Relaxed crystal structures

La2MoO6 (I-42m), relaxed in r2SCAN+rVV10:
{"group": "I-42m", "cell": {"a": 4.268, "c": 16.194}, "sites": [["La", "4e", 0, 0, 0.3204], ["Mo", "2a", 0, 0, 0], ["O", "4d", 0, 0.5, 0.25], ["O", "8i", 0.2321, 0.2321, 0.0662]]}
